Relaxed structures: F-43m TbNiSb(100) on Fd-3m Si(100)

4 cells of TbNiSb(100) on 5 of Si(100), with [011] along [01-3]; the film is strained by −3.9% and −3.9% in the plane and +2.1% along its normal. The learned potential PET-MAD placed the film on the substrate, for up to three pairs of terminations. DFT then relaxed up to 6 Å on each side of the interface, with the rest of the substrate held and the rest of the film rigid, and the same atoms of each slab alone.

The interface (10 H, 28 Ni, 28 Sb, 85 Si and 28 Tb atoms), relaxed in r2SCAN+rVV10:
179
Lattice="3.8403 7.6806 0 -7.6806 3.8403 0 0 0 60.48" pbc="T T F"
H -1.918 1.659 7.137
H -5.758 5.5 7.137
H -1.918 5.5 7.137
H 1.923 5.5 7.137
H -1.918 9.34 7.137
H -5.766 3.691 8.287
H -1.926 3.691 8.287
H -5.766 7.531 8.287
H -1.926 7.531 8.287
H 1.915 7.531 8.287
Si -1.92 2.223 8.511
Si -5.761 6.063 8.511
Si -1.92 6.063 8.511
Si 1.92 6.063 8.511
Si -1.92 9.904 8.511
Si -0.001 1.895 9.802
Si -3.842 5.736 9.802
Si -0.001 5.736 9.802
Si -3.842 9.576 9.802
Si -0.001 9.576 9.802
Si -3.84 3.818 11.158
Si 0 3.818 11.158
Si -3.84 7.658 11.158
Si 0 7.658 11.158
Si -3.84 11.498 11.158
Si -5.761 3.842 12.514
Si -1.921 3.842 12.514
Si 1.92 3.842 12.514
Si -1.921 7.683 12.514
Si 1.92 7.683 12.514
Si -1.92 1.92 13.869
Si -5.76 5.76 13.869
Si -1.92 5.76 13.869
Si 1.92 5.76 13.869
Si -1.92 9.601 13.869
Si -3.84 1.92 15.226
Si 0 1.92 15.226
Si -3.84 5.76 15.226
Si 0 5.76 15.226
Si -3.84 9.601 15.226
Si 0 0 16.584
Si -3.84 3.84 16.584
Si 0 3.84 16.584
Si -3.84 7.681 16.584
Si 0 7.681 16.584
Si -5.76 3.84 17.942
Si -1.92 3.84 17.942
Si 1.92 3.84 17.942
Si -1.92 7.681 17.942
Si 1.92 7.681 17.942
Si -1.92 1.92 19.3
Si -5.76 5.76 19.3
Si -1.92 5.76 19.3
Si 1.92 5.76 19.3
Si -1.92 9.601 19.3
Si -3.84 1.92 20.657
Si 0 1.92 20.657
Si -3.84 5.76 20.657
Si 0 5.76 20.657
Si -3.84 9.601 20.657
Si 0 0 22.015
Si -3.84 3.84 22.015
Si 0 3.84 22.015
Si -3.84 7.681 22.015
Si 0 7.681 22.015
Si -5.76 3.84 23.373
Si -1.92 3.84 23.373
Si 1.92 3.84 23.373
Si -1.92 7.681 23.373
Si 1.92 7.681 23.373
Si -1.92 1.92 24.731
Si -5.76 5.76 24.731
Si -1.92 5.76 24.731
Si 1.92 5.76 24.731
Si -1.92 9.601 24.731
Si -3.835 1.947 26.103
Si -0.007 1.972 26.066
Si -3.836 5.684 26.082
Si -0.007 5.826 26.114
Si -3.843 9.547 26.081
Si -0.005 0.01 27.33
Si -0.033 3.896 27.439
Si -3.861 7.575 27.417
Si -3.835 3.816 27.536
Si -0.045 7.76 27.512
Si 1.974 7.724 28.736
Si -5.84 3.823 28.781
Si -5.789 7.58 28.758
Si -1.89 3.82 28.914
Si -2.016 7.747 28.859
Si 2.325 5.722 29.912
Si -2.888 9.648 29.96
Si -1.223 1.872 30.076
Si -6.459 5.723 30.082
Si -1.376 5.848 30.078
Ni -5.796 3.741 31.086
Ni 0.468 5.554 31.246
Tb 1.336 7.718 32.384
Tb -0.823 3.389 32.499
Tb -4.536 5.72 32.605
Sb -3.802 2.773 32.742
Sb -1.548 6.387 32.836
Tb -2.75 9.21 32.773
Sb -7.339 4.486 33.004
Sb 2.028 4.63 32.981
Ni -2.665 4.578 34.316
Ni -0.684 8.393 34.3
Ni 1.154 2.644 34.404
Ni 3.072 6.49 34.426
Sb -0.765 3.598 35.93
Sb -4.576 5.543 35.937
Sb 1.178 7.462 35.926
Tb -3.637 2.649 35.952
Tb -1.693 6.485 35.995
Sb -2.675 9.355 35.978
Tb 0.217 0.73 36.061
Tb 2.112 4.567 36.059
Ni -1.711 1.687 37.59
Ni -5.551 3.607 37.59
Ni 0.209 5.527 37.59
Ni -3.631 7.448 37.59
Sb 0.209 0.727 39.202
Sb -3.631 2.647 39.202
Tb -0.751 3.607 39.202
Sb 2.129 4.567 39.202
Tb -4.591 5.527 39.202
Sb -1.711 6.487 39.202
Tb 1.169 7.448 39.202
Tb -2.671 9.368 39.202
Ni 1.169 2.647 40.814
Ni -2.671 4.567 40.814
Ni 3.09 6.487 40.814
Ni -0.751 8.408 40.814
Tb 0.209 0.727 42.426
Tb -3.631 2.647 42.426
Sb -0.751 3.607 42.426
Tb 2.129 4.567 42.426
Sb -4.591 5.527 42.426
Tb -1.711 6.487 42.426
Sb 1.169 7.448 42.426
Sb -2.671 9.368 42.426
Ni -1.711 1.687 44.038
Ni -5.551 3.607 44.038
Ni 0.209 5.527 44.038
Ni -3.631 7.448 44.038
Sb 0.209 0.727 45.65
Sb -3.631 2.647 45.65
Tb -0.751 3.607 45.65
Sb 2.129 4.567 45.65
Tb -4.591 5.527 45.65
Sb -1.711 6.487 45.65
Tb 1.169 7.448 45.65
Tb -2.671 9.368 45.65
Ni 1.169 2.647 47.262
Ni -2.671 4.567 47.262
Ni 3.09 6.487 47.262
Ni -0.751 8.408 47.262
Tb 0.205 0.723 48.853
Tb -3.633 2.652 48.852
Sb -0.748 3.604 48.856
Tb 2.127 4.572 48.852
Sb -4.6 5.531 48.856
Tb -1.716 6.483 48.853
Sb 1.161 7.451 48.856
Sb -2.668 9.364 48.856
Ni -1.715 1.688 50.447
Ni -5.554 3.607 50.448
Ni 0.206 5.527 50.448
Ni -3.635 7.448 50.447
Sb 0.195 0.714 52.071
Sb -3.629 2.664 52.073
Tb -0.688 3.573 52.07
Sb 2.131 4.584 52.073
Tb -4.668 5.562 52.066
Sb -1.725 6.474 52.071
Tb 1.093 7.483 52.066
Tb -2.608 9.334 52.07
Ni -2.672 4.569 53.379
Ni 3.088 6.489 53.379

The strained slab of F-43m TbNiSb(100) alone (28 Ni, 28 Sb and 28 Tb atoms), relaxed in r2SCAN+rVV10:
84
Lattice="3.8403 7.6806 0 -7.6806 3.8403 0 0 0 35.84" pbc="T T F"
Ni -5.584 3.618 6.998
Ni 0.176 5.538 6.998
Sb 0.187 0.734 8.265
Sb -3.674 2.664 8.265
Tb -0.82 3.546 8.268
Sb 2.087 4.584 8.265
Tb -4.587 5.613 8.267
Sb -1.734 6.494 8.265
Tb 1.173 7.533 8.267
Tb -2.74 9.306 8.268
Ni 1.136 2.658 9.9
Ni -2.705 4.579 9.9
Ni 3.056 6.499 9.9
Ni -0.784 8.419 9.9
Tb 0.185 0.733 11.487
Tb -3.675 2.663 11.486
Sb -0.789 3.608 11.475
Tb 2.086 4.583 11.487
Sb -4.62 5.548 11.475
Tb -1.735 6.493 11.487
Sb 1.14 7.468 11.475
Sb -2.71 9.369 11.475
Ni -1.745 1.697 13.084
Ni -5.586 3.617 13.084
Ni 0.175 5.537 13.084
Ni -3.666 7.458 13.084
Sb 0.175 0.737 14.696
Sb -3.666 2.657 14.696
Tb -0.785 3.617 14.696
Sb 2.095 4.577 14.696
Tb -4.626 5.537 14.696
Sb -1.745 6.497 14.696
Tb 1.135 7.458 14.696
Tb -2.705 9.378 14.696
Ni 1.135 2.657 16.308
Ni -2.705 4.577 16.308
Ni 3.055 6.497 16.308
Ni -0.785 8.418 16.308
Tb 0.175 0.737 17.92
Tb -3.666 2.657 17.92
Sb -0.785 3.617 17.92
Tb 2.095 4.577 17.92
Sb -4.626 5.537 17.92
Tb -1.745 6.497 17.92
Sb 1.135 7.458 17.92
Sb -2.705 9.378 17.92
Ni -1.745 1.697 19.533
Ni -5.586 3.617 19.533
Ni 0.175 5.537 19.533
Ni -3.666 7.458 19.533
Sb 0.175 0.737 21.145
Sb -3.666 2.657 21.145
Tb -0.785 3.617 21.145
Sb 2.095 4.577 21.145
Tb -4.626 5.537 21.145
Sb -1.745 6.497 21.145
Tb 1.135 7.458 21.145
Tb -2.705 9.378 21.145
Ni 1.135 2.657 22.757
Ni -2.705 4.577 22.757
Ni 3.055 6.497 22.757
Ni -0.785 8.418 22.757
Tb 0.17 0.733 24.347
Tb -3.667 2.662 24.346
Tb 2.093 4.582 24.346
Tb -1.75 6.493 24.347
Sb -0.783 3.614 24.351
Sb -4.634 5.541 24.35
Sb 1.126 7.461 24.35
Sb -2.703 9.374 24.351
Ni -1.75 1.698 25.942
Ni -5.589 3.617 25.943
Ni 0.171 5.537 25.943
Ni -3.67 7.458 25.942
Sb 0.16 0.724 27.565
Sb -3.664 2.674 27.567
Tb -0.723 3.583 27.565
Sb 2.096 4.594 27.567
Tb -4.702 5.572 27.561
Sb -1.76 6.484 27.565
Tb 1.058 7.493 27.561
Tb -2.643 9.344 27.565
Ni -2.707 4.579 28.874
Ni 3.054 6.5 28.874
